Relaxed surfaces of BiNO4 (Ibca)

Miller indices refer to the conventional cell with roughly a = 5.7 Å, b = 5.7 Å, c = 18.8 Å. A slab's termination, or an adsorbate's site, needn't be the most stable one. Unless it was free, the lattice is the bulk crystal's, which may come from another functional.

A (001) slab (8 Bi, 8 N and 32 O atoms), relaxed in r2SCAN+rVV10:
48
Lattice="5.6552 0 0 0 5.68 0 0 0 33.0587" pbc="T T F"
O 2.828 1.42 7.386
O 0 4.26 7.386
N 2.828 1.42 8.579
N 0 4.26 8.579
O 2.059 0.646 9.267
O 3.597 2.194 9.267
O 0.769 3.486 9.267
O 4.886 5.034 9.267
Bi 0 1.42 10.728
Bi 2.828 4.26 10.728
O 4.243 0.084 11.94
O 1.412 2.756 11.94
O 4.239 2.924 11.94
O 1.416 5.596 11.94
Bi 2.828 1.42 13.151
Bi 0 4.26 13.151
O 0.773 0.655 14.594
O 4.882 2.185 14.594
O 2.054 3.495 14.594
O 3.601 5.025 14.594
N 0 1.42 15.274
N 2.828 4.26 15.274
O 0 1.42 16.472
O 2.828 4.26 16.472
O 2.828 1.42 16.586
O 0 4.26 16.586
N 2.828 1.42 17.785
N 0 4.26 17.785
O 3.601 0.655 18.465
O 2.054 2.185 18.465
O 4.882 3.495 18.465
O 0.773 5.025 18.465
Bi 0 1.42 19.908
Bi 2.828 4.26 19.908
O 1.416 0.084 21.119
O 4.239 2.756 21.119
O 1.412 2.924 21.119
O 4.243 5.596 21.119
Bi 2.828 1.42 22.331
Bi 0 4.26 22.331
O 4.886 0.646 23.791
O 0.769 2.194 23.791
O 3.597 3.486 23.791
O 2.059 5.034 23.791
N 0 1.42 24.48
N 2.828 4.26 24.48
O 0 1.42 25.673
O 2.828 4.26 25.673

A (001) slab (12 Bi, 12 N and 48 O atoms), relaxed in r2SCAN+rVV10 with the first 28 atoms held:
72
Lattice="5.6552 0 0 0 5.68 0 0 0 42.4682" pbc="T T F"
O 0 1.42 16.419
O 2.828 4.26 16.419
O 2.828 1.42 16.639
O 0 4.26 16.639
N 2.828 1.42 17.847
N 0 4.26 17.847
O 3.608 0.645 18.535
O 2.047 2.195 18.535
O 4.874 3.485 18.535
O 0.781 5.035 18.535
Bi 0 1.42 20.002
Bi 2.828 4.26 20.002
O 1.414 0.076 21.234
O 4.241 2.764 21.234
O 1.414 2.916 21.234
O 4.241 5.604 21.234
Bi 2.828 1.42 22.466
Bi 0 4.26 22.466
O 4.874 0.645 23.933
O 0.781 2.195 23.933
O 3.608 3.485 23.933
O 2.047 5.035 23.933
N 0 1.42 24.621
N 2.828 4.26 24.621
O 0 1.42 25.829
O 2.828 4.26 25.829
O 2.828 1.42 26.049
O 0 4.26 26.049
O 2.828 1.42 7.341
O 0 4.26 7.341
N 2.828 1.42 8.533
N 0 4.26 8.533
O 2.058 0.646 9.222
O 3.597 2.194 9.222
O 0.769 3.486 9.222
O 4.886 5.034 9.222
Bi 0 1.42 10.681
Bi 2.828 4.26 10.681
O 4.244 0.083 11.891
O 1.412 2.757 11.891
O 4.239 2.923 11.891
O 1.416 5.597 11.891
Bi 2.828 1.42 13.102
Bi 0 4.26 13.102
O 0.773 0.653 14.542
O 4.882 2.187 14.542
O 2.054 3.493 14.542
O 3.601 5.027 14.542
N 0 1.42 15.223
N 2.828 4.26 15.223
N 2.828 1.42 27.245
N 0 4.26 27.245
O 2.054 0.653 27.926
O 3.601 2.187 27.926
O 0.773 3.493 27.926
O 4.882 5.027 27.926
Bi 0 1.42 29.366
Bi 2.828 4.26 29.366
O 4.239 0.083 30.577
O 1.416 2.757 30.577
O 4.244 2.923 30.577
O 1.412 5.597 30.577
Bi 2.828 1.42 31.787
Bi 0 4.26 31.787
O 0.769 0.646 33.246
O 4.886 2.194 33.246
O 2.058 3.486 33.246
O 3.597 5.034 33.246
N 0 1.42 33.935
N 2.828 4.26 33.935
O 0 1.42 35.127
O 2.828 4.26 35.127
